Relaxed point defects in Zn3GaO4 (I-42m)

Each is one defect in a periodic cell, named by the atoms that it adds and removes. Nearby atoms may have rearranged, and its site needn't be the most stable one. Unless it was free, the lattice is the bulk crystal's, which may come from another functional.

One interstitial He atom (Ga2HeO8Zn6), relaxed in r2SCAN with the lattice free:
17
Lattice="4.6159 4.6159 0 -9.2048 -9.2589 9.2323 16.1069 11.5886 -13.8349" pbc="T T T"
O 14.992 10.554 -10.301
O 17.066 12.628 -10.301
Ga 11.411 6.978 -9.125
Zn 8.963 6.717 -6.853
Zn 11.671 9.425 -6.853
He 10.388 8 -5.805
Ga 9.097 4.675 -4.756
O 5.652 3.504 -3.494
O 8.096 5.676 -3.424
Zn 4.581 2.286 -2.289
Zn 6.87 4.576 -2.289
Zn 0.043 -0.119 0.135
O 3.363 1.178 0.819
O 1.176 -1.251 1.265
Zn -2.263 -2.428 4.478
O -8.064 -8.215 8.156
O -5.709 -5.859 8.156
